Relaxed structures: P4/nmm LaOF(101) on P21/m In6S7(101)

3 cells of LaOF(101) on 1 of In6S7(101), with [010] along [010]; the film is strained by −0.7% and −4.3% in the plane and +2.8% along its normal. The learned potential PET-MAD placed the film on the substrate, for up to three pairs of terminations. DFT then relaxed up to 6 Å on each side of the interface, with the rest of the substrate held and the rest of the film rigid, and the same atoms of each slab alone.

The interface (36 F, 48 In, 36 La, 36 O and 56 S atoms), relaxed in r2SCAN+rVV10:
212
Lattice="3.8858 0 0 0 21.0825 0 0 0 64" pbc="T T F"
S 1.073 14.095 7.386
S 2.38 20.191 7.594
In 3.014 12.636 7.966
S 2.938 7.623 8.344
In 0.434 19.171 8.659
In 2.946 10.03 8.796
In 0.888 1.82 8.998
S 3.172 16.926 9.272
S 0.986 4.717 9.809
In 1.081 15.174 9.802
In 0.994 7.288 10.059
S 1.003 9.969 10.434
S 3.007 13.546 10.473
S 0.883 19.563 11.13
S 2.901 1.765 11.386
In 2.922 4.443 11.528
In 2.839 18.006 11.723
S 2.929 7.061 11.937
S 1.167 16.048 12.297
In 2.941 10.323 12.724
In 2.914 14.188 12.987
In 0.971 1.657 13.103
S 0.971 4.184 13.317
S 0.971 12.516 13.552
S 2.914 18.686 14.255
In 0.971 20.322 14.435
In 2.914 7.137 14.523
S 0.971 8.772 14.703
S 2.914 14.942 15.406
S 2.914 2.192 15.641
In 2.914 4.719 15.855
In 0.971 13.271 15.971
In 0.971 17.07 16.347
S 2.914 11.405 16.655
S 0.971 20.421 17.05
In 0.971 9.482 17.198
In 0.971 1.963 17.41
S 0.971 4.576 17.552
S 2.914 7.938 17.854
S 0.971 14.028 18.398
S 2.914 17.39 18.699
In 2.914 20.003 18.842
In 2.914 12.484 19.053
S 2.914 1.545 19.201
S 0.971 10.561 19.597
In 2.914 4.896 19.904
In 2.914 8.696 20.281
In 0.971 17.248 20.397
S 0.971 19.775 20.61
S 0.971 7.025 20.845
S 2.914 13.194 21.548
In 0.971 14.83 21.729
In 2.914 1.645 21.816
S 0.971 3.28 21.996
S 2.914 9.45 22.7
S 2.914 17.782 22.934
In 2.914 20.31 23.148
In 0.971 7.779 23.264
In 0.971 11.579 23.64
S 2.914 5.914 23.948
S 0.971 14.93 24.343
In 0.971 3.991 24.492
In 0.971 17.554 24.703
S 0.971 20.167 24.845
S 2.914 2.447 25.147
S 0.971 8.537 25.691
S 2.914 11.899 25.993
In 2.914 14.511 26.135
In 2.914 6.993 26.346
S 2.914 17.136 26.495
S 0.971 5.069 26.89
In 2.914 20.487 27.198
In 2.914 3.204 27.574
In 0.971 11.756 27.69
S 0.971 14.283 27.904
S 0.971 1.533 28.138
S 2.914 7.703 28.842
In 0.971 9.338 29.022
In 2.914 17.236 29.109
S 0.971 18.871 29.29
S 2.914 3.958 29.993
S 2.914 12.291 30.228
In 2.914 14.818 30.441
In 0.971 2.287 30.557
In 0.993 6.125 30.789
S 3.201 0.345 31.302
S 1.023 9.54 31.659
In 0.578 19.335 31.77
In 0.995 12.126 31.967
S 0.976 14.743 32.147
S 2.467 18.065 32.607
S 1.181 2.808 33.018
S 2.981 6.769 33.077
In 2.983 9.383 33.518
In 3.117 1.188 33.742
S 2.994 11.938 33.789
In 1.031 6.622 34.679
S 1.269 20.77 34.849
In 1.059 14.116 34.896
S 1.05 9.027 35.284
In 1.742 18.354 35.333
S 3.693 16.811 35.48
In 1.296 4.15 35.749
S 3.22 2.606 35.921
O 1.642 18.45 37.572
O 1.56 11.379 37.775
O 1.466 4.335 37.905
F 3.429 7.766 37.943
F 3.5 14.817 38.031
F 3.517 0.798 38.284
La 3.499 10.318 38.368
La 3.553 17.289 38.472
La 3.434 3.269 38.796
La 1.558 13.461 38.813
La 1.58 20.525 38.801
La 1.495 6.56 38.902
F 1.59 16.131 39.53
F 1.53 9.026 39.552
O 3.499 12.349 39.589
O 3.533 19.348 39.553
F 1.517 2.024 39.71
O 3.437 5.418 39.664
O 1.523 6.678 41.236
O 1.549 13.685 41.193
F 3.502 17.136 41.24
O 1.563 20.677 41.185
F 3.479 3.119 41.317
F 3.482 10.109 41.253
La 3.471 5.608 42.046
La 3.491 12.592 41.963
La 3.502 19.6 41.963
La 1.54 8.843 42.225
La 1.55 15.828 42.23
La 1.544 1.76 42.263
O 3.488 0.712 43
F 1.544 4.254 42.991
O 3.488 7.739 43
F 1.544 11.281 42.991
O 3.488 14.767 43
F 1.544 18.309 42.991
O 1.544 1.929 44.649
O 1.544 8.956 44.649
O 1.544 15.984 44.649
F 3.487 5.414 44.66
F 3.487 12.442 44.66
F 3.487 19.469 44.66
La 3.487 0.872 45.414
La 3.487 7.9 45.414
La 3.487 14.927 45.414
La 1.543 4.079 45.652
La 1.543 11.107 45.652
La 1.543 18.134 45.652
O 3.488 3.023 46.418
F 1.544 6.565 46.41
O 3.488 10.051 46.418
F 1.544 13.593 46.41
O 3.488 17.078 46.418
F 1.544 20.62 46.41
F 3.487 0.698 48.078
O 1.544 4.24 48.068
F 3.487 7.726 48.078
O 1.544 11.268 48.068
F 3.487 14.753 48.078
O 1.544 18.295 48.068
La 3.487 3.184 48.833
La 3.487 10.211 48.833
La 3.487 17.239 48.833
La 1.543 6.391 49.07
La 1.543 13.418 49.07
La 1.543 20.446 49.07
F 1.544 1.849 49.828
O 3.488 5.335 49.836
F 1.544 8.877 49.828
O 3.488 12.362 49.836
F 1.544 15.904 49.828
O 3.488 19.39 49.836
F 3.487 3.01 51.496
O 1.544 6.552 51.486
F 3.487 10.037 51.496
O 1.544 13.579 51.486
F 3.487 17.065 51.496
O 1.544 20.607 51.486
La 3.485 5.494 52.251
La 3.485 12.521 52.251
La 3.485 19.549 52.251
La 1.542 1.683 52.491
La 1.542 8.71 52.491
La 1.542 15.738 52.491
O 3.487 0.63 53.265
F 1.546 4.161 53.267
O 3.487 7.658 53.265
F 1.546 11.189 53.267
O 3.487 14.685 53.265
F 1.546 18.216 53.267
O 1.543 1.863 54.877
F 3.489 5.333 54.863
O 1.543 8.89 54.877
F 3.489 12.361 54.863
O 1.543 15.918 54.877
F 3.489 19.388 54.863
La 3.485 0.805 55.662
La 3.485 7.832 55.662
La 3.485 14.86 55.662
La 1.544 3.983 55.894
La 1.544 11.011 55.894
La 1.544 18.038 55.894
O 3.487 2.986 56.636
F 1.545 6.476 56.616
O 3.487 10.014 56.636
F 1.545 13.504 56.616
O 3.487 17.041 56.636
F 1.545 20.531 56.616

The strained slab of P4/nmm LaOF(101) alone (36 F, 36 La and 36 O atoms), relaxed in r2SCAN+rVV10:
108
Lattice="3.8858 0 0 0 21.0825 0 0 0 32" pbc="T T F"
F 3.483 0.803 6.646
O 1.54 4.276 6.626
F 3.483 7.831 6.646
O 1.54 11.303 6.627
F 3.482 14.858 6.646
O 1.54 18.33 6.626
La 3.482 3.281 7.365
La 3.483 10.308 7.365
La 3.482 17.335 7.365
La 1.539 6.465 7.587
La 1.54 13.492 7.587
La 1.539 20.521 7.587
F 1.54 1.939 8.378
O 3.483 5.404 8.369
F 1.54 8.967 8.379
O 3.483 12.431 8.369
F 1.54 15.994 8.379
O 3.483 19.459 8.369
F 3.483 3.105 9.981
O 1.54 6.645 9.978
F 3.483 10.133 9.981
O 1.54 13.672 9.978
F 3.482 17.16 9.981
O 1.539 20.7 9.977
La 3.482 5.582 10.758
La 3.482 12.609 10.758
La 3.482 19.637 10.758
La 1.539 1.779 10.991
La 1.539 8.806 10.991
La 1.539 15.834 10.991
F 1.539 4.258 11.75
F 1.539 11.286 11.75
F 1.539 18.313 11.75
O 3.483 0.716 11.758
O 3.483 7.744 11.758
O 3.483 14.771 11.758
O 1.539 1.933 13.408
F 3.482 5.419 13.418
O 1.539 8.961 13.408
F 3.482 12.446 13.418
O 1.539 15.989 13.408
F 3.482 19.474 13.418
La 3.482 0.877 14.173
La 3.482 7.904 14.173
La 3.482 14.932 14.173
La 1.538 4.084 14.41
La 1.538 11.111 14.41
La 1.538 18.139 14.41
O 3.483 3.028 15.176
F 1.539 6.57 15.168
O 3.483 10.055 15.176
F 1.539 13.597 15.168
O 3.483 17.083 15.176
F 1.539 20.625 15.168
F 3.482 0.703 16.836
O 1.539 4.245 16.826
F 3.482 7.731 16.836
O 1.539 11.273 16.826
F 3.482 14.758 16.836
O 1.539 18.3 16.826
La 3.482 3.188 17.591
La 3.482 10.216 17.591
La 3.482 17.244 17.591
La 1.538 6.395 17.829
La 1.538 13.423 17.829
La 1.538 20.45 17.829
F 1.539 1.854 18.586
O 3.483 5.34 18.595
F 1.539 8.882 18.586
O 3.483 12.367 18.595
F 1.539 15.909 18.586
O 3.483 19.395 18.595
O 1.539 6.557 20.244
O 1.539 13.584 20.244
O 1.539 20.612 20.244
F 3.482 3.015 20.255
F 3.482 10.042 20.255
F 3.482 17.07 20.255
La 3.48 5.498 21.009
La 3.48 12.526 21.009
La 3.48 19.553 21.009
La 1.537 1.687 21.25
La 1.537 8.715 21.25
La 1.537 15.742 21.25
O 3.482 0.635 22.023
F 1.541 4.166 22.025
O 3.482 7.662 22.023
F 1.541 11.193 22.025
O 3.482 14.69 22.023
F 1.541 18.221 22.025
O 1.539 1.867 23.635
F 3.484 5.338 23.622
O 1.539 8.895 23.635
F 3.484 12.366 23.622
O 1.539 15.922 23.635
F 3.484 19.393 23.622
La 3.48 0.809 24.42
La 3.48 7.837 24.42
La 3.48 14.864 24.42
La 1.539 3.988 24.652
La 1.539 11.015 24.652
La 1.539 18.043 24.652
O 3.482 2.991 25.395
F 1.54 6.481 25.375
O 3.482 10.018 25.395
F 1.54 13.508 25.375
O 3.482 17.046 25.395
F 1.54 20.536 25.375
